Relaxed structures from a DFT study of C on Si's site near the interface of SiO2 on 4H-SiC(1-100)

They can include metastable forms and reference structures, such as a clean host or a free molecule. Learned potentials proposed many of the starting structures, and made any amorphous part.

A periodic cell (C81H4O69Si111, charge -1, net moment 1 μB), relaxed in r2SCAN:
265
Lattice="12.3112 0 0 0 10.0772 0 -0.1149 0.7693 25.09" pbc="T T T"
Si 7.64 5.163 0.191
Si 4.545 5.27 0.179
C 7.779 7.068 0.211
C 1.507 7.178 0.243
C 4.626 7.186 0.159
H 3.053 10.023 0.178
Si 1.494 5.287 0.321
Si 10.764 5.139 0.356
C 10.759 7.031 0.374
Si 6.117 2.685 1.147
Si 3.044 2.775 1.127
C 9.168 4.537 1.133
C 6.093 4.57 1.056
Si 3.075 7.757 1.14
Si 6.184 7.766 1.067
Si 0.001 2.645 1.171
Si 9.204 2.692 1.239
C 0.004 4.532 1.179
C 3.051 4.67 1.187
Si 9.233 7.754 1.208
Si 12.297 7.755 1.193
C 3.064 9.625 1.202
C 6.195 9.649 1.167
C 9.214 9.649 1.188
C 12.252 9.634 1.201
Si 4.617 0.196 2.026
C 1.546 2.081 2.035
C 4.57 2.095 2.006
Si 1.518 0.187 2.053
Si 7.691 0.184 2.109
Si 10.743 0.181 2.114
C 7.653 2.081 2.079
C 10.76 2.077 2.083
Si 6.129 5.21 2.887
Si 9.198 5.207 2.928
C -0.008 7.096 2.948
C 3.073 7.131 2.923
C 6.173 7.11 2.86
Si -0.012 5.195 2.96
Si 3.062 5.242 2.957
C 9.228 7.103 2.955
Si 1.531 2.696 3.829
Si 4.586 2.7 3.808
Si 7.67 2.699 3.845
C 1.527 4.587 3.846
C 4.602 4.59 3.809
C 7.663 4.588 3.812
C 10.743 4.585 3.825
Si 1.531 7.74 3.837
Si 4.625 7.744 3.792
Si 7.688 7.731 3.828
C 1.52 9.627 3.825
C 4.627 9.632 3.796
Si 10.761 2.698 3.852
Si 10.767 7.727 3.852
C 7.701 9.619 3.866
C 10.758 9.616 3.867
Si -0.008 0.175 4.747
Si 3.078 0.168 4.697
Si 6.148 0.178 4.719
C -0.013 2.074 4.721
C 3.061 2.066 4.701
C 6.129 2.073 4.698
C 9.219 2.077 4.735
Si 9.238 0.178 4.773
Si 1.517 5.215 5.629
Si 4.599 5.214 5.595
Si 7.675 5.223 5.603
Si 10.752 5.221 5.613
C 1.527 7.109 5.613
C 4.621 7.109 5.572
C 7.694 7.116 5.603
C 10.763 7.11 5.619
C 3.086 9.613 6.447
Si -0.017 2.695 6.504
Si 3.046 2.68 6.484
Si 6.133 2.694 6.473
Si 9.224 2.704 6.516
C 3.06 4.569 6.496
C 6.132 4.582 6.472
C 9.217 4.597 6.501
C 12.279 4.587 6.507
Si -0.014 7.738 6.523
Si 3.08 7.726 6.492
Si 6.152 7.738 6.483
Si 9.236 7.749 6.516
C -0.008 9.62 6.511
C 6.161 9.624 6.485
C 9.261 9.636 6.558
C 4.598 2.061 7.332
C 1.504 2.045 7.359
C 7.674 2.078 7.368
C 10.763 2.095 7.419
Si 1.547 10.217 7.399
Si 4.606 10.238 7.359
Si 7.695 10.259 7.395
Si 10.821 10.28 7.479
Si 6.123 5.218 8.243
C 6.162 7.108 8.25
Si 3.046 5.178 8.293
Si 9.224 5.239 8.287
Si 12.266 5.213 8.301
C -0.024 7.109 8.301
C 3.081 7.059 8.263
C 9.245 7.15 8.297
Si 4.582 2.683 9.089
Si 7.654 2.711 9.138
C 7.658 4.602 9.108
Si 4.626 7.719 9.137
Si 1.543 7.776 9.135
C 1.63 9.569 9.067
C 4.636 9.601 9.123
Si 1.441 2.569 9.159
Si 10.73 2.694 9.221
C 1.462 4.513 9.171
C 4.61 4.571 9.174
C 10.731 4.592 9.232
Si 7.688 7.754 9.165
Si 10.781 7.803 9.223
C 7.699 9.634 9.163
C 10.86 9.738 9.336
C 3.049 2.016 9.918
C 6.104 2.063 9.969
C 9.166 2.089 10.047
Si 3.046 10.185 9.965
Si 6.137 10.254 10.001
Si 9.219 10.289 10.086
C 12.19 1.909 10.179
C 11.873 0.358 10.338
Si 1.466 5.228 10.911
Si 7.636 5.24 10.856
C 1.511 7.122 10.913
C 4.657 7.107 10.929
Si 4.635 5.215 10.98
Si 10.709 5.265 11.028
C 7.672 7.136 10.951
C 10.697 7.155 11.004
Si 3.017 2.694 11.598
Si 6.05 2.673 11.716
C 3.02 4.584 11.741
Si -0.038 7.818 11.744
C 12.196 9.729 11.72
Si 9.187 2.696 11.815
C 9.107 4.571 11.79
Si 3.091 7.697 11.761
Si 6.156 7.801 11.836
C 3.053 9.562 11.773
C 6.116 9.673 11.777
C 6.193 4.548 11.865
C 12.248 4.652 11.934
Si 9.163 7.826 11.889
C 9.179 9.699 11.865
Si 12.254 2.742 11.955
C 1.589 2.06 12.64
C 4.495 2.088 12.586
C 7.579 2.119 12.649
Si 1.513 10.24 12.58
Si 4.553 10.272 12.64
Si 7.616 10.33 12.693
C 10.694 2.104 12.766
Si 10.722 10.311 12.782
O 8.68 4.948 13.166
O 3.28 6.925 13.222
O -0.052 7.17 13.27
Si 2.975 5.338 13.438
Si 7.135 4.45 13.526
O 6.368 7.489 13.471
O 8.961 7.563 13.527
Si 0.073 5.567 13.592
H 10.606 2.487 13.791
O 7.283 2.841 13.904
O 2.107 2.495 13.954
Si 3.747 2.772 14.11
O 1.585 9.679 14.119
H 4.579 9.826 14.052
O 1.546 5.27 14.187
O 7.579 9.721 14.213
O 3.98 4.401 14.324
Si 7.637 8.091 14.342
O 10.803 9.815 14.355
O 11.374 5.182 14.802
O 6.639 5.128 14.876
O 4.2 2.092 15.482
Si 1.715 9.02 15.585
O 2.756 7.767 15.702
O 7.635 7.813 15.943
Si 11.164 9.427 15.883
O 0.211 8.536 15.975
O 11.013 3.139 16.427
Si 11.316 4.732 16.351
Si 6.081 5.184 16.382
O 5.044 6.433 16.425
O 9.938 8.697 16.618
O 2.264 10.146 16.639
O 11.487 0.649 16.777
Si 3.952 7.55 16.788
Si 4.169 2.864 16.901
O 5.456 3.812 16.973
O 2.926 3.888 17.063
O 0.423 4.968 17.145
O 10.089 5.475 17.081
O 4.588 9.051 17.055
Si 8.488 8.364 17.242
O 7.376 5.304 17.299
Si 11.676 2.068 17.443
O 0.915 2.454 17.704
Si 3.538 10.177 17.655
Si 1.513 3.958 17.822
O 4.122 1.595 17.918
Si 8.771 5.556 18.016
O 7.756 9.653 17.965
O 3.236 7.117 18.186
O 8.662 7.164 18.359
O 11.01 2.173 18.91
O 3.111 9.609 19.119
O 8.878 4.38 19.151
O 1.813 4.356 19.361
Si 3.311 8.043 19.516
Si 8.009 10.217 19.498
O 9.583 9.805 19.619
O 7.881 1.8 19.783
O 4.799 7.837 20.113
Si 8.551 3.264 20.315
O 11.692 8.175 20.351
Si 11.274 2.183 20.51
O 2.083 7.622 20.455
O 7.01 9.329 20.477
Si 10.669 9.393 20.74
Si 1.21 4.355 20.861
O 11.536 0.664 21.023
O 0.198 3.1 20.991
O 9.901 2.808 21.093
O 0.392 5.752 21.055
Si 0.614 7.36 21.067
Si 6.093 8.08 21.051
O 6.909 6.679 21.218
O 7.773 4.192 21.434
O 2.437 4.153 21.938
O 9.681 9 21.95
Si 7.788 5.665 22.152
O 9.228 6.45 22.324
O 5.479 8.332 22.518
O 0.631 7.906 22.575
Si 9.377 7.905 23.068
O 2.947 8.969 23.123
Si 2.749 4.508 23.491
Si 4.485 8.923 23.624
O 7.316 5.484 23.707
Si 1.417 8.791 23.656
O 0.78 10.305 23.69
O 4.99 10.486 23.744
O 4.102 5.416 23.752
O 7.668 0.896 23.862
O 10.51 0.867 23.895
O 1.465 5.422 23.906
O 8.002 8.245 23.905
H 10.7 5.495 24.033
O 10.657 8.121 24.044
Si 11.996 1.035 24.578
Si 6.195 1.109 24.566
Si 9.088 1.202 24.614
O 2.867 3.258 24.563
O -0.081 2.655 24.774
O 5.981 2.72 24.753
O 9.097 2.824 24.824

A periodic cell (C81H4O69Si111, charge +1, net moment 1 μB), relaxed in r2SCAN:
265
Lattice="12.3112 0 0 0 10.0772 0 -0.1149 0.7693 25.09" pbc="T T T"
Si 7.627 5.168 0.183
Si 4.535 5.276 0.173
C 7.766 7.074 0.213
C 1.497 7.181 0.242
C 4.614 7.191 0.158
H 3.051 10.032 0.188
Si 10.755 5.144 0.35
Si 1.486 5.291 0.314
C 10.748 7.037 0.375
Si 6.103 2.693 1.149
Si 3.035 2.783 1.126
C 9.158 4.543 1.133
C 6.082 4.577 1.06
Si 3.065 7.762 1.13
Si 6.168 7.773 1.062
Si 9.191 2.699 1.233
Si 12.302 2.651 1.163
C -0.005 4.536 1.18
C 3.042 4.676 1.19
Si 9.22 7.759 1.203
Si 12.289 7.76 1.183
C 3.053 9.63 1.21
C 12.242 9.639 1.202
C 6.174 9.656 1.182
C 9.198 9.654 1.192
Si 1.507 0.195 2.046
Si 4.598 0.205 2.039
C 1.535 2.087 2.04
C 4.557 2.103 2.019
Si 7.675 0.191 2.106
Si 10.73 0.186 2.101
C 7.642 2.087 2.083
C 10.75 2.081 2.082
Si 6.117 5.218 2.881
Si 9.186 5.213 2.917
Si 12.29 5.201 2.95
C 3.062 7.139 2.926
C 6.155 7.119 2.869
C 12.293 7.102 2.949
Si 3.054 5.251 2.95
C 9.214 7.109 2.958
Si 1.52 2.707 3.82
Si 4.578 2.711 3.807
Si 7.659 2.707 3.839
Si 10.749 2.704 3.84
C 1.518 4.596 3.849
C 4.592 4.602 3.817
C 7.652 4.595 3.813
C 10.734 4.591 3.824
Si 1.521 7.746 3.824
Si 7.673 7.737 3.822
Si 10.755 7.731 3.838
Si 4.609 7.754 3.793
C 1.508 9.634 3.832
C 4.597 9.642 3.833
C 7.681 9.626 3.875
C 10.743 9.62 3.865
Si 3.043 0.187 4.721
Si 6.131 0.189 4.726
Si 12.288 0.185 4.719
C -0.023 2.081 4.722
C 3.048 2.082 4.715
C 6.119 2.082 4.706
C 9.21 2.08 4.733
Si 9.222 0.184 4.757
Si 1.513 5.224 5.618
Si 4.595 5.228 5.59
Si 7.665 5.227 5.593
Si 10.741 5.223 5.598
C 1.518 7.118 5.616
C 4.602 7.127 5.59
C 7.678 7.121 5.607
C 10.752 7.113 5.618
Si -0.03 2.705 6.489
Si 3.049 2.703 6.481
Si 6.13 2.705 6.468
Si 9.214 2.703 6.502
C 3.057 4.597 6.509
C 6.126 4.594 6.479
C 9.212 4.596 6.497
C 12.274 4.592 6.505
Si -0.025 7.734 6.496
Si 3.06 7.746 6.489
Si 6.14 7.747 6.485
Si 9.22 7.747 6.499
C -0.024 9.622 6.495
C 3.027 9.632 6.529
C 6.137 9.634 6.505
C 9.245 9.633 6.553
C 4.592 2.077 7.341
C 1.497 2.075 7.376
C 7.671 2.079 7.368
C 10.761 2.084 7.416
Si 1.462 10.262 7.408
Si 4.587 10.261 7.372
Si 7.685 10.264 7.389
Si 10.808 10.266 7.429
Si 6.128 5.223 8.245
Si 3.063 5.225 8.29
Si 9.21 5.231 8.272
Si 12.267 5.211 8.282
C -0.032 7.105 8.291
C 3.062 7.134 8.285
C 6.151 7.119 8.261
C 9.224 7.138 8.286
Si 1.509 2.704 9.129
Si 4.599 2.699 9.09
Si 7.669 2.701 9.131
C 7.664 4.593 9.113
C 4.571 9.616 9.141
Si 10.743 2.721 9.189
C 1.498 4.599 9.16
C 4.612 4.592 9.181
C 10.729 4.617 9.222
Si 1.503 7.702 9.168
Si 4.628 7.733 9.159
Si 7.682 7.748 9.17
Si 10.755 7.706 9.204
C 7.719 9.632 9.163
C 1.307 9.654 9.273
C 10.969 9.661 9.29
C 3.051 2.038 9.926
C 6.116 2.068 9.972
C 9.21 2.071 10.034
Si 3.019 10.223 10.043
Si 6.135 10.263 10.014
C -0.007 2.323 10.135
C -0.015 9.83 10.053
Si 9.273 10.268 10.079
Si 1.493 5.221 10.935
Si 7.65 5.227 10.861
C 1.536 7.111 10.936
C 4.674 7.106 10.941
Si 4.656 5.212 10.996
Si 10.721 5.244 11.037
C 7.687 7.125 10.951
C 10.714 7.137 11.006
Si 3.043 2.695 11.625
C -0.007 9.654 11.592
Si 6.075 2.672 11.727
Si 9.217 2.679 11.808
C 3.038 4.58 11.758
C 9.126 4.555 11.792
Si -0.015 7.731 11.776
Si 3.128 7.686 11.788
Si 6.18 7.793 11.848
C 3.092 9.556 11.798
C 6.145 9.668 11.777
C 9.219 9.677 11.839
C 6.213 4.543 11.875
Si 9.172 7.801 11.895
Si -0.007 2.778 11.975
C -0.04 4.677 11.961
C 4.521 2.081 12.596
C 7.613 2.108 12.642
Si 1.566 10.213 12.606
C 1.615 2.041 12.659
C 10.747 2.07 12.716
Si 4.601 10.271 12.668
Si 7.653 10.322 12.688
Si 10.775 10.277 12.692
O 8.707 4.93 13.162
O 3.292 6.916 13.238
O -0.034 7.16 13.305
Si 7.162 4.439 13.548
Si 2.997 5.327 13.468
O 6.383 7.488 13.474
O 8.973 7.551 13.521
Si 0.089 5.554 13.643
H 10.668 2.389 13.765
O 7.317 2.822 13.896
O 2.135 2.464 13.968
Si 3.779 2.756 14.14
O 1.597 9.632 14.116
H 4.614 9.811 14.072
O 1.567 5.251 14.208
O 7.625 9.713 14.198
O 10.934 9.742 14.228
O 4.008 4.386 14.326
Si 7.655 8.082 14.356
O 11.376 5.164 14.815
O 6.666 5.11 14.891
O 4.246 2.078 15.496
Si 1.734 8.991 15.608
O 2.774 7.743 15.707
Si 11.195 9.418 15.817
O 7.637 7.812 15.944
O 0.223 8.508 15.966
O 11.002 3.147 16.444
Si 11.325 4.731 16.38
Si 6.101 5.179 16.407
O 5.053 6.417 16.414
O 9.925 8.742 16.52
O 11.523 0.678 16.638
O 2.283 10.136 16.63
Si 3.968 7.532 16.806
Si 4.197 2.85 16.927
O 5.485 3.8 16.987
O 2.947 3.869 17.051
O 0.447 4.964 17.137
O 10.106 5.5 17.082
O 4.598 9.035 17.059
Si 8.508 8.39 17.232
O 7.393 5.333 17.315
Si 11.691 2.05 17.417
O 0.926 2.447 17.678
Si 3.55 10.16 17.668
Si 1.533 3.946 17.818
O 4.136 1.576 17.929
O 7.774 9.674 17.945
Si 8.794 5.579 18.029
O 3.247 7.096 18.195
O 8.706 7.196 18.344
O 11.03 2.081 18.884
O 3.1 9.588 19.117
O 8.901 4.396 19.151
O 1.835 4.346 19.353
Si 3.306 8.025 19.528
Si 8.015 10.224 19.491
O 9.583 9.79 19.614
O 7.893 1.807 19.772
O 4.794 7.831 20.126
Si 8.567 3.268 20.308
O 11.677 8.149 20.355
Si 11.288 2.148 20.488
O 2.072 7.605 20.456
O 7.006 9.332 20.456
Si 10.663 9.375 20.741
Si 1.216 4.335 20.849
O 0.217 3.068 20.949
Si 6.096 8.086 21.049
O 11.536 10.716 21.034
O 9.926 2.804 21.061
O 0.391 5.726 21.05
Si 0.602 7.336 21.066
O 6.915 6.686 21.22
O 7.792 4.192 21.433
O 2.433 4.137 21.939
O 9.666 9 21.951
Si 7.789 5.664 22.151
O 9.227 6.447 22.345
O 5.489 8.351 22.52
O 0.621 7.887 22.576
Si 9.369 7.908 23.07
O 2.937 8.962 23.119
Si 2.742 4.501 23.485
Si 1.406 8.786 23.642
Si 4.477 8.928 23.613
O 7.303 5.484 23.707
O 0.768 10.299 23.69
O 4.093 5.414 23.756
O 4.965 10.493 23.759
O 7.645 0.899 23.875
O 10.495 0.869 23.901
O 1.459 5.415 23.909
O 7.996 8.256 23.916
H 10.695 5.493 24.031
O 10.649 8.13 24.049
Si 11.986 1.036 24.568
Si 6.172 1.117 24.57
Si 9.071 1.206 24.609
O 2.861 3.258 24.571
O -0.088 2.655 24.776
O 5.962 2.727 24.763
O 9.082 2.828 24.825

A periodic cell (C81H4O69Si111, charge +1, net moment 1 μB), relaxed in r2SCAN:
265
Lattice="12.3112 0 0 0 10.0772 0 -0.1149 0.7693 25.09" pbc="T T T"
Si 7.631 5.168 0.182
Si 4.538 5.275 0.172
C 7.771 7.072 0.21
C 1.501 7.18 0.241
C 4.618 7.189 0.158
H 3.047 10.028 0.182
Si 10.758 5.143 0.347
Si 1.489 5.29 0.313
C 10.751 7.035 0.372
Si 6.108 2.691 1.143
Si 3.038 2.781 1.121
C 9.162 4.542 1.132
C 6.086 4.575 1.058
Si 3.068 7.76 1.129
Si 6.175 7.771 1.058
Si -0.006 2.651 1.162
Si 9.195 2.698 1.232
C -0.002 4.536 1.178
C 3.045 4.674 1.188
Si 9.225 7.758 1.201
Si 12.292 7.759 1.182
C 3.056 9.628 1.206
C 12.245 9.638 1.199
C 6.185 9.654 1.171
C 9.205 9.653 1.188
Si 1.509 0.193 2.043
Si 4.609 0.202 2.022
C 1.539 2.085 2.037
C 4.562 2.1 2.011
Si 7.682 0.189 2.1
Si 10.735 0.186 2.1
C 7.646 2.086 2.08
C 10.754 2.081 2.082
Si 3.057 5.248 2.948
Si 6.123 5.215 2.878
Si 9.191 5.212 2.917
Si 12.292 5.199 2.949
C -0.014 7.1 2.948
C 3.067 7.136 2.924
C 6.165 7.115 2.864
C 9.221 7.108 2.956
Si 1.524 2.704 3.817
Si 4.581 2.707 3.801
Si 7.662 2.706 3.836
Si 10.751 2.704 3.839
C 1.52 4.593 3.847
C 4.595 4.596 3.813
C 7.656 4.594 3.813
C 10.737 4.591 3.825
Si 1.525 7.743 3.824
Si 4.619 7.748 3.784
Si 7.681 7.735 3.82
Si 10.76 7.73 3.839
C 1.511 9.631 3.83
C 4.616 9.636 3.808
C 7.693 9.624 3.869
C 10.749 9.62 3.865
Si -0.022 0.183 4.725
Si 3.067 0.178 4.688
Si 6.142 0.185 4.714
C -0.02 2.08 4.72
C 3.053 2.073 4.707
C 6.122 2.078 4.702
C 9.211 2.081 4.733
Si 9.23 0.184 4.759
Si 1.513 5.22 5.617
Si 4.598 5.219 5.587
Si 7.669 5.228 5.593
Si 10.744 5.225 5.599
C 1.521 7.115 5.616
C 4.615 7.116 5.578
C 7.689 7.122 5.607
C 10.758 7.114 5.619
Si -0.028 2.71 6.484
Si 3.05 2.693 6.475
Si 6.129 2.701 6.465
Si 9.211 2.713 6.498
C 3.055 4.58 6.502
C 6.128 4.588 6.476
C 9.213 4.602 6.501
C 12.274 4.594 6.507
Si -0.022 7.733 6.508
Si 3.074 7.724 6.48
Si 6.149 7.741 6.48
Si 9.231 7.748 6.509
C -0.02 9.623 6.513
C 3.079 9.615 6.466
C 6.156 9.629 6.493
C 9.257 9.638 6.561
C 4.592 2.069 7.339
Si 1.529 10.249 7.34
C 1.493 2.057 7.365
C 7.67 2.081 7.369
C 10.757 2.102 7.407
Si 4.609 10.252 7.356
Si 7.692 10.266 7.386
Si 10.806 10.3 7.448
Si 6.124 5.22 8.241
Si 3.049 5.176 8.291
Si 9.22 5.231 8.281
Si 12.257 5.203 8.292
C -0.032 7.108 8.302
C 3.08 7.074 8.269
C 6.161 7.112 8.255
C 9.247 7.147 8.301
C 1.695 9.537 9.035
Si 1.461 2.601 9.145
Si 4.588 2.693 9.089
Si 7.651 2.714 9.13
C 7.659 4.601 9.113
Si 1.531 7.703 9.143
Si 4.633 7.715 9.149
C 4.632 9.602 9.124
Si 10.726 2.686 9.191
C 1.457 4.518 9.179
C 4.609 4.579 9.182
C 10.735 4.577 9.238
Si 7.688 7.742 9.17
Si 10.772 7.771 9.233
C 7.714 9.629 9.163
C 10.932 9.739 9.338
C 3.041 2.026 9.935
C 6.104 2.066 9.975
C 9.176 2.084 10.047
Si 3.094 10.217 10.016
Si 6.145 10.261 10.015
Si 9.205 10.297 10.1
C 12.203 1.86 10.176
C 11.927 0.33 10.305
Si 1.468 5.217 10.929
Si 7.636 5.235 10.862
C 1.51 7.12 10.922
C 4.658 7.11 10.937
Si 4.641 5.216 10.992
Si 10.707 5.246 11.035
C 7.671 7.132 10.956
C 10.692 7.14 11.008
Si 3.029 2.708 11.625
Si 6.056 2.678 11.728
Si -0.049 7.788 11.745
C 12.23 9.731 11.651
Si 9.188 2.697 11.82
C 3.024 4.591 11.752
C 9.109 4.567 11.796
Si 3.099 7.694 11.776
C 3.056 9.566 11.786
C 6.121 9.672 11.783
C 6.197 4.549 11.873
C 12.25 4.64 11.937
Si 6.161 7.797 11.851
Si 9.156 7.806 11.901
C 9.194 9.691 11.861
Si -0.033 2.735 11.985
C 4.503 2.091 12.599
Si 1.533 10.255 12.615
C 1.605 2.064 12.67
C 7.588 2.115 12.653
Si 4.567 10.278 12.667
Si 7.618 10.328 12.706
C 10.703 2.095 12.766
Si 10.705 10.313 12.796
O 8.687 4.946 13.167
O 3.276 6.931 13.229
O -0.054 7.163 13.266
Si 7.141 4.451 13.547
Si 2.981 5.343 13.46
O 6.37 7.492 13.478
O 8.959 7.561 13.53
Si 0.069 5.559 13.616
H 10.622 2.471 13.796
O 7.295 2.836 13.902
O 2.123 2.499 13.973
Si 3.767 2.779 14.141
O 1.574 9.647 14.117
H 4.581 9.818 14.071
O 1.546 5.268 14.189
O 7.597 9.717 14.214
O 3.994 4.409 14.325
O 10.867 9.757 14.31
Si 7.638 8.084 14.365
O 11.364 5.173 14.802
O 6.639 5.124 14.886
O 4.236 2.095 15.495
Si 1.726 9.002 15.607
O 2.771 7.757 15.702
Si 11.182 9.411 15.883
O 7.634 7.812 15.953
O 0.22 8.513 15.979
O 11.008 3.144 16.429
Si 11.32 4.733 16.367
Si 6.093 5.185 16.408
O 5.053 6.431 16.427
O 9.928 8.712 16.584
O 2.277 10.147 16.628
O 11.508 0.666 16.708
Si 3.961 7.544 16.806
Si 4.186 2.861 16.927
O 5.472 3.811 16.992
O 2.936 3.879 17.051
O 0.44 4.969 17.126
O 10.104 5.493 17.088
O 4.591 9.047 17.059
O 7.399 5.315 17.297
Si 8.492 8.374 17.256
Si 11.682 2.064 17.435
O 0.919 2.455 17.688
Si 3.542 10.17 17.668
Si 1.523 3.956 17.819
O 4.127 1.587 17.929
Si 8.788 5.563 18.032
O 7.758 9.662 17.96
O 3.235 7.109 18.191
O 8.68 7.175 18.363
O 11.015 2.13 18.897
O 3.094 9.598 19.117
O 8.892 4.383 19.154
O 1.821 4.357 19.353
Si 3.302 8.034 19.527
Si 8.008 10.222 19.502
O 9.58 9.795 19.613
O 7.885 1.803 19.782
O 4.792 7.838 20.119
Si 8.558 3.263 20.317
O 11.679 8.159 20.351
Si 11.28 2.164 20.502
O 2.072 7.612 20.459
O 7.006 9.33 20.471
Si 10.664 9.383 20.739
Si 1.211 4.345 20.853
O 11.536 0.649 21.025
O 0.209 3.081 20.966
Si 6.092 8.082 21.049
O 9.913 2.803 21.082
O 0.387 5.736 21.054
Si 0.601 7.345 21.067
O 6.909 6.68 21.216
O 7.781 4.191 21.436
O 2.434 4.145 21.934
O 9.671 9.004 21.95
Si 7.785 5.664 22.149
O 9.223 6.449 22.337
O 5.485 8.338 22.521
O 0.619 7.895 22.576
Si 9.37 7.908 23.066
O 2.94 8.963 23.119
Si 2.745 4.503 23.482
Si 1.409 8.788 23.643
Si 4.479 8.926 23.613
O 7.305 5.484 23.707
O 0.775 10.303 23.69
O 4.096 5.415 23.754
O 4.973 10.489 23.751
O 7.655 0.9 23.864
O 10.502 0.87 23.896
O 1.461 5.417 23.907
O 7.997 8.256 23.912
H 10.697 5.492 24.028
O 10.65 8.128 24.046
Si 11.991 1.037 24.567
Si 6.182 1.115 24.56
Si 9.078 1.206 24.604
O 2.863 3.259 24.566
O -0.085 2.656 24.774
O 5.969 2.725 24.757
O 9.088 2.828 24.822
